Relaxed structures: Pm-3m YPt3(111) on P4/mbm KAlF4(102)

4 cells of YPt3(111) on 2 of KAlF4(102), with [1-21] along [010]; the film is strained by +1.1% and −0.5% in the plane and −0.1% along its normal. The learned potential PET-MAD placed the film on the substrate, for up to three pairs of terminations. DFT then relaxed up to 6 Å on each side of the interface, with the rest of the substrate held and the rest of the film rigid, and the same atoms of each slab alone.

The interface (28 Al, 112 F, 28 K, 60 Pt and 20 Y atoms), relaxed in r2SCAN+rVV10:
248
Lattice="9.9631 0 0 0 11.6948 0 0 0 44.8" pbc="T T F"
F 2.506 7.703 6.811
F 7.487 7.703 6.811
K 2.587 10.364 7.309
K 7.568 10.364 7.309
F 0.122 9.859 7.816
F 5.104 9.859 7.816
F 1.316 5.594 8.058
F 6.297 5.594 8.058
Al 2.333 6.966 8.314
Al 7.314 6.966 8.314
F 2.361 0.859 9.072
F 7.342 0.859 9.072
F 3.429 8.426 9.055
F 8.411 8.426 9.055
F 3.42 5.987 9.21
F 8.402 5.987 9.21
F 1.043 7.824 9.217
F 6.025 7.824 9.217
K 2.47 3.457 9.365
K 7.451 3.457 9.365
Al 4.943 9.347 9.479
Al 9.924 9.347 9.479
F 1.48 10.289 9.887
F 6.461 10.289 9.887
F 3.952 10.823 9.896
F 8.934 10.823 9.896
F 0.035 3.102 10.475
F 5.017 3.102 10.475
Al 2.482 11.667 10.584
Al 7.464 11.667 10.584
K 0.063 5.689 11.013
K 5.045 5.689 11.013
F 4.84 8.802 11.131
F 9.822 8.802 11.131
F 0.979 0.785 11.224
F 5.96 0.785 11.224
F 3.477 1.306 11.37
F 8.458 1.306 11.37
F 2.503 5.256 11.816
F 7.484 5.256 11.816
Al 0.008 2.124 11.957
Al 4.989 2.124 11.957
K 2.466 8.057 12.029
K 7.448 8.057 12.029
F 2.602 10.762 12.105
F 7.583 10.762 12.105
F 1.539 2.98 12.488
F 6.521 2.98 12.488
F 4.016 3.459 12.773
F 8.998 3.459 12.773
F 0 7.34 13.111
F 4.982 7.34 13.111
Al 2.491 4.292 13.313
Al 7.472 4.292 13.313
K 0 10.139 13.313
K 4.982 10.139 13.313
F 0 1.244 13.515
F 4.982 1.244 13.515
F 0.945 5.097 13.808
F 5.926 5.097 13.808
F 3.436 5.609 14.123
F 8.417 5.609 14.123
F 2.491 9.462 14.415
F 7.472 9.462 14.415
K 2.491 0.566 14.617
K 7.472 0.566 14.617
Al 0 6.414 14.617
Al 4.982 6.414 14.617
F 2.491 3.366 14.819
F 7.472 3.366 14.819
F 1.546 7.219 15.112
F 6.527 7.219 15.112
F 4.037 7.731 15.427
F 9.018 7.731 15.427
F 0 11.584 15.72
F 4.982 11.584 15.72
K 0 2.688 15.922
K 4.982 2.688 15.922
Al 2.491 8.536 15.922
Al 7.472 8.536 15.922
F 0 5.488 16.124
F 4.982 5.488 16.124
F 0.945 9.341 16.416
F 5.926 9.341 16.416
F 3.436 9.853 16.731
F 8.417 9.853 16.731
F 2.491 2.011 17.024
F 7.472 2.011 17.024
K 2.491 4.81 17.226
K 7.472 4.81 17.226
Al 0 10.658 17.226
Al 4.982 10.658 17.226
F 2.491 7.61 17.428
F 7.472 7.61 17.428
F 1.546 11.463 17.721
F 6.527 11.463 17.721
F 4.037 0.28 18.035
F 9.018 0.28 18.035
F 0 4.133 18.328
F 4.982 4.133 18.328
Al 2.491 1.085 18.53
Al 7.472 1.085 18.53
K 0 6.932 18.53
K 4.982 6.932 18.53
F 0 9.732 18.732
F 4.982 9.732 18.732
F 0.945 1.89 19.025
F 5.926 1.89 19.025
F 3.436 2.402 19.34
F 8.417 2.402 19.34
F 2.491 6.255 19.632
F 7.472 6.255 19.632
Al 0 3.207 19.835
Al 4.982 3.207 19.835
K 2.491 9.054 19.835
K 7.472 9.054 19.835
F 7.464 0.142 20.037
F 2.502 0.193 20.025
F 6.501 4.037 20.398
F 1.51 4.053 20.41
F 4.025 4.52 20.656
F 8.999 4.514 20.661
K 4.956 11.227 20.999
F 5.178 8.544 21.068
F 9.933 8.581 21.137
K 9.934 11.221 21.081
Al 2.497 5.409 21.191
Al 7.491 5.377 21.197
F 4.979 2.238 21.348
F 9.959 2.201 21.273
F 1.004 6.341 21.654
F 5.989 6.254 21.72
F 3.501 6.796 21.811
F 8.437 6.74 21.916
F 2.327 10.356 21.888
K 7.582 1.85 22.186
K 2.36 1.926 22.322
Al 4.988 7.559 22.518
Al 9.929 7.537 22.558
F 7.495 10.719 22.612
F 7.494 4.44 22.707
F 2.552 4.524 22.698
F 3.905 8.862 23.243
F 1.412 8.459 23.275
F 6.397 8.474 23.329
F 8.909 8.794 23.498
Al 2.457 9.936 23.545
F 3.797 11.332 23.55
F 0.021 1.657 23.826
K 5.006 4.07 23.846
F 0.992 11.044 23.863
F 9.931 6.513 23.968
F 4.844 6.586 23.954
Al 7.471 9.745 24.084
F 6.214 1.427 24.296
F 3.798 1.884 24.537
Al 4.838 0.5 24.714
F 5.987 10.673 24.673
K 9.506 4.203 24.822
F 8.662 10.965 24.892
Al 9.923 0.479 25.062
F 2.586 9.677 25.253
K 0.517 8.243 25.732
K 4.78 8.384 25.708
F 7.529 8.826 25.667
F 8.866 1.564 26.031
F 1.327 0.374 26.084
F 4.186 11.598 26.171
Y 2.761 11.201 27.892
Y 7.718 8.264 28.049
Y 7.846 2.331 28.057
Y 2.783 5.322 28.323
Pt 5.313 3.842 28.416
Pt 0.287 3.888 28.434
Pt 7.781 5.29 28.383
Pt 0.237 6.742 28.448
Pt 5.335 0.971 28.523
Pt 2.811 2.4 28.496
Pt 5.301 6.724 28.454
Pt 2.776 8.274 28.475
Pt 0.272 9.721 28.516
Pt 5.245 9.71 28.547
Pt 7.776 11.124 28.519
Pt 0.333 0.925 28.59
Pt 2 0.897 30.747
Pt 6.959 0.966 30.739
Pt 9.395 2.407 30.727
Pt 6.955 3.835 30.712
Pt 1.949 3.869 30.747
Pt 4.43 5.311 30.75
Y 9.409 5.309 30.731
Pt 1.943 6.764 30.737
Pt 6.956 6.794 30.713
Y 4.445 8.215 30.75
Pt 9.392 8.216 30.719
Pt 1.99 9.733 30.729
Pt 6.957 9.657 30.743
Pt 4.41 11.172 30.733
Y 4.457 2.416 30.752
Y 9.431 11.152 30.794
Pt 3.627 0.927 33.082
Pt 8.61 0.926 33.083
Y 1.137 2.389 33.083
Pt 6.118 2.39 33.084
Pt 3.628 3.85 33.083
Pt 8.609 3.851 33.082
Pt 1.136 5.314 33.084
Y 6.119 5.313 33.083
Pt 3.627 6.774 33.082
Pt 8.61 6.774 33.083
Y 1.137 8.237 33.083
Pt 6.118 8.238 33.084
Pt 3.628 9.697 33.083
Pt 8.609 9.698 33.082
Pt 1.136 11.161 33.084
Y 6.119 11.161 33.083
Pt 0.302 0.906 35.427
Pt 5.285 0.952 35.427
Pt 2.822 2.391 35.428
Y 7.788 2.391 35.42
Pt 5.283 3.829 35.427
Pt 0.303 3.876 35.427
Y 2.807 5.314 35.42
Pt 7.804 5.314 35.428
Pt 0.302 6.753 35.427
Pt 5.285 6.8 35.427
Pt 2.822 8.238 35.428
Y 7.788 8.238 35.42
Pt 0.303 9.723 35.427
Pt 5.283 9.677 35.427
Y 2.807 11.162 35.42
Pt 7.804 11.162 35.428
Pt 1.992 0.917 37.727
Pt 6.973 0.946 37.725
Pt 9.447 2.392 37.725
Pt 6.973 3.841 37.727
Pt 1.992 3.87 37.725
Pt 4.466 5.316 37.725
Pt 1.992 6.764 37.727
Pt 6.973 6.793 37.725
Pt 9.447 8.24 37.725
Pt 1.992 9.717 37.725
Pt 6.973 9.688 37.727
Pt 4.466 11.163 37.725
Y 4.475 2.393 37.946
Y 9.457 5.317 37.946
Y 4.475 8.241 37.946
Y 9.457 11.165 37.946

The strained slab of Pm-3m YPt3(111) alone (60 Pt and 20 Y atoms), relaxed in r2SCAN+rVV10:
80
Lattice="9.9631 0 0 0 11.6948 0 0 0 23.04" pbc="T T F"
Y 7.742 2.413 6.694
Y 2.761 5.336 6.695
Y 7.742 8.26 6.694
Y 2.76 11.184 6.695
Pt 0.263 0.94 6.897
Pt 5.245 0.961 6.898
Pt 2.769 2.412 6.903
Pt 0.264 3.885 6.898
Pt 5.245 3.863 6.897
Pt 7.75 5.336 6.903
Pt 0.263 6.787 6.897
Pt 5.245 6.808 6.898
Pt 2.769 8.26 6.902
Pt 0.264 9.732 6.898
Pt 5.245 9.711 6.897
Pt 7.75 11.183 6.903
Pt 1.945 0.93 9.175
Pt 6.927 0.97 9.175
Y 4.425 2.412 9.18
Pt 9.392 2.411 9.173
Pt 1.946 3.893 9.176
Pt 6.927 3.854 9.175
Pt 4.41 5.335 9.173
Y 9.407 5.335 9.18
Pt 1.945 6.778 9.175
Pt 6.927 6.817 9.176
Y 4.425 8.259 9.18
Pt 9.392 8.259 9.173
Pt 1.946 9.74 9.175
Pt 6.927 9.701 9.175
Pt 4.41 11.182 9.173
Y 9.407 11.183 9.18
Pt 3.61 0.949 11.52
Pt 8.592 0.948 11.521
Y 1.12 2.411 11.521
Pt 6.1 2.412 11.522
Pt 3.611 3.872 11.521
Pt 8.591 3.873 11.52
Pt 1.118 5.336 11.522
Y 6.101 5.335 11.521
Pt 3.61 6.796 11.52
Pt 8.592 6.796 11.521
Y 1.12 8.259 11.521
Pt 6.1 8.259 11.522
Pt 3.611 9.719 11.521
Pt 8.591 9.72 11.52
Pt 1.118 11.183 11.522
Y 6.101 11.182 11.521
Pt 0.284 0.928 13.865
Pt 5.267 0.974 13.865
Pt 2.804 2.413 13.866
Y 7.771 2.413 13.857
Pt 0.286 3.898 13.865
Pt 5.266 3.851 13.865
Y 2.789 5.336 13.857
Pt 7.786 5.336 13.866
Pt 0.284 6.775 13.865
Pt 5.267 6.822 13.865
Pt 2.804 8.26 13.866
Y 7.771 8.26 13.857
Pt 0.286 9.745 13.865
Pt 5.266 9.699 13.865
Y 2.789 11.184 13.857
Pt 7.786 11.184 13.866
Pt 1.974 0.939 16.165
Pt 6.955 0.968 16.163
Pt 9.43 2.414 16.163
Pt 1.974 3.891 16.163
Pt 6.956 3.862 16.165
Pt 4.448 5.338 16.163
Pt 1.974 6.786 16.165
Pt 6.955 6.815 16.163
Pt 9.43 8.261 16.163
Pt 1.974 9.739 16.163
Pt 6.956 9.71 16.165
Pt 4.448 11.185 16.163
Y 4.458 2.415 16.384
Y 9.439 5.339 16.384
Y 4.458 8.263 16.384
Y 9.439 11.186 16.384

The interface (28 Al, 112 F, 28 K, 60 Pt and 20 Y atoms), relaxed in r2SCAN+rVV10:
248
Lattice="9.9631 0 0 0 11.6948 0 0 0 44.8" pbc="T T F"
F 2.584 7.633 6.737
F 7.566 7.633 6.737
K 2.305 10.296 7.241
K 7.287 10.296 7.241
F 4.749 10.098 7.912
F 9.731 10.098 7.912
F 3.921 5.923 8.34
F 8.903 5.923 8.34
Al 2.58 7.006 8.305
Al 7.561 7.006 8.305
F 1.109 8.141 8.705
F 6.09 8.141 8.705
F 2.591 0.802 9.097
F 7.572 0.802 9.097
F 1.634 5.787 9.066
F 6.616 5.787 9.066
F 3.484 8.248 9.281
F 8.466 8.248 9.281
K 2.535 3.392 9.469
K 7.517 3.392 9.469
Al 0.007 9.356 9.48
Al 4.988 9.356 9.48
F 1.479 10.382 9.813
F 6.46 10.382 9.813
F 3.963 10.647 10.258
F 8.944 10.647 10.258
F 0.001 3.138 10.502
F 4.982 3.138 10.502
Al 2.493 11.66 10.634
Al 7.474 11.66 10.634
K 4.926 5.773 10.877
K 9.907 5.773 10.877
F 0.202 8.6 11.044
F 5.184 8.6 11.044
F 0.99 0.874 11.131
F 5.971 0.874 11.131
F 3.482 1.282 11.447
F 8.464 1.282 11.447
F 2.484 5.254 11.816
F 7.466 5.254 11.816
Al 0.011 2.142 11.97
Al 4.993 2.142 11.97
K 2.527 8.019 12.14
K 7.508 8.019 12.14
F 2.405 10.798 12.187
F 7.387 10.798 12.187
F 1.547 2.976 12.495
F 6.529 2.976 12.495
F 4.019 3.463 12.794
F 9 3.463 12.794
F 0 7.34 13.114
F 4.982 7.34 13.114
Al 2.491 4.292 13.316
Al 7.472 4.292 13.316
K 0 10.139 13.316
K 4.982 10.139 13.316
F 0 1.244 13.518
F 4.982 1.244 13.518
F 0.945 5.097 13.811
F 5.926 5.097 13.811
F 3.436 5.609 14.125
F 8.417 5.609 14.125
F 2.491 9.462 14.418
F 7.472 9.462 14.418
K 2.491 0.566 14.62
K 7.472 0.566 14.62
Al 0 6.414 14.62
Al 4.982 6.414 14.62
F 2.491 3.366 14.822
F 7.472 3.366 14.822
F 1.546 7.219 15.115
F 6.527 7.219 15.115
F 4.037 7.731 15.43
F 9.018 7.731 15.43
F 0 11.584 15.722
F 4.982 11.584 15.722
K 0 2.688 15.925
K 4.982 2.688 15.925
Al 2.491 8.536 15.925
Al 7.472 8.536 15.925
F 0 5.488 16.127
F 4.982 5.488 16.127
F 0.945 9.341 16.419
F 5.926 9.341 16.419
F 3.436 9.853 16.734
F 8.417 9.853 16.734
F 2.491 2.011 17.027
F 7.472 2.011 17.027
K 2.491 4.81 17.229
K 7.472 4.81 17.229
Al 0 10.658 17.229
Al 4.982 10.658 17.229
F 2.491 7.61 17.431
F 7.472 7.61 17.431
F 1.546 11.463 17.724
F 6.527 11.463 17.724
F 4.037 0.28 18.038
F 9.018 0.28 18.038
F 0 4.133 18.331
F 4.982 4.133 18.331
Al 2.491 1.085 18.533
Al 7.472 1.085 18.533
K 0 6.932 18.533
K 4.982 6.932 18.533
F 0 9.732 18.735
F 4.982 9.732 18.735
F 0.945 1.89 19.028
F 5.926 1.89 19.028
F 3.436 2.402 19.343
F 8.417 2.402 19.343
F 2.491 6.255 19.635
F 7.472 6.255 19.635
Al 0 3.207 19.837
Al 4.982 3.207 19.837
K 2.491 9.054 19.837
K 7.472 9.054 19.837
F 2.491 0.139 20.042
F 7.472 0.195 20.022
F 1.513 4.048 20.393
F 6.487 4.054 20.398
F 4.011 4.506 20.672
F 8.989 4.502 20.676
K 5 11.249 20.979
F 0.149 8.557 21.083
F 4.904 8.592 21.112
K 0.001 11.211 21.12
Al 2.493 5.376 21.202
Al 7.476 5.405 21.198
F 0.009 2.201 21.282
F 4.977 2.23 21.341
F 5.979 6.36 21.627
F 1.017 6.296 21.706
F 8.478 6.773 21.846
F 3.468 6.711 21.928
F 7.499 10.394 21.883
K 2.404 1.852 22.226
K 7.588 1.908 22.275
Al 0.003 7.561 22.531
Al 4.945 7.555 22.544
F 2.487 4.44 22.709
F 7.434 4.514 22.707
F 2.451 10.787 22.719
F 6.358 8.538 23.192
F 1.36 8.554 23.338
F 8.859 8.822 23.301
F 3.859 8.748 23.474
Al 7.463 9.958 23.543
F 5.914 11.094 23.598
F 8.725 11.303 23.824
F 0.038 1.689 23.865
F 5.015 6.547 23.962
F 9.875 6.578 23.964
K 4.964 4.03 24.06
Al 2.499 9.742 24.143
F 3.772 1.511 24.379
F 6.214 1.73 24.449
K 0.273 4.217 24.625
Al 5.067 0.454 24.778
F 1.045 10.764 24.835
F 3.788 10.798 24.925
Al 9.945 0.459 25.056
F 7.36 9.656 25.238
K 9.492 8.321 25.734
F 2.39 8.786 25.689
K 5.224 8.319 25.779
F 1.131 1.392 26.051
F 8.682 0.249 26.182
F 5.825 11.62 26.216
Y 2.111 2.312 28.048
Y 7.219 11.194 27.969
Y 2.235 8.251 28.102
Pt 4.626 3.848 28.427
Pt 2.19 5.274 28.417
Y 7.153 5.323 28.363
Pt 4.631 0.99 28.543
Pt 7.154 2.404 28.526
Pt 9.65 3.872 28.451
Pt 4.64 6.714 28.488
Pt 9.702 6.74 28.48
Pt 7.202 8.271 28.506
Pt 9.646 0.933 28.636
Pt 4.688 9.734 28.579
Pt 9.683 9.689 28.568
Pt 2.221 11.128 28.564
Pt 1.363 3.827 30.738
Pt 1.383 6.795 30.745
Pt 6.371 0.891 30.752
Pt 1.376 0.969 30.782
Pt 3.812 2.401 30.752
Y 8.817 2.426 30.802
Pt 6.318 3.874 30.775
Y 3.825 5.298 30.759
Pt 8.813 5.318 30.789
Pt 6.332 6.766 30.774
Pt 3.83 8.216 30.756
Y 8.841 8.215 30.784
Pt 1.394 9.655 30.779
Pt 6.385 9.73 30.765
Y 3.862 11.17 30.822
Pt 8.801 11.157 30.788
Pt 3.038 0.927 33.117
Pt 8.019 0.927 33.116
Pt 0.546 2.391 33.117
Y 5.529 2.39 33.116
Pt 3.037 3.851 33.116
Pt 8.02 3.85 33.117
Y 0.547 5.314 33.116
Pt 5.527 5.314 33.117
Pt 3.038 6.774 33.117
Pt 8.019 6.775 33.116
Pt 0.546 8.238 33.117
Y 5.529 8.237 33.116
Pt 3.037 9.698 33.116
Pt 8.02 9.698 33.117
Y 0.547 11.161 33.116
Pt 5.527 11.162 33.117
Pt 4.693 0.906 35.46
Pt 9.676 0.953 35.461
Y 2.217 2.391 35.453
Pt 7.214 2.391 35.461
Pt 9.675 3.83 35.46
Pt 4.695 3.876 35.461
Pt 2.232 5.315 35.461
Y 7.198 5.315 35.453
Pt 4.693 6.753 35.46
Pt 9.676 6.8 35.461
Y 2.217 8.238 35.453
Pt 7.214 8.238 35.461
Pt 4.695 9.724 35.461
Pt 9.675 9.677 35.46
Pt 2.232 11.162 35.461
Y 7.198 11.162 35.453
Pt 1.401 0.946 37.758
Pt 6.383 0.917 37.761
Pt 3.876 2.393 37.758
Pt 1.402 3.841 37.761
Pt 6.383 3.87 37.758
Pt 8.857 5.316 37.758
Pt 1.401 6.794 37.758
Pt 6.383 6.764 37.761
Pt 3.876 8.24 37.758
Pt 1.402 9.688 37.761
Pt 6.383 9.717 37.758
Pt 8.857 11.164 37.758
Y 8.867 2.394 37.98
Y 3.885 5.317 37.98
Y 8.867 8.241 37.98
Y 3.885 11.165 37.98
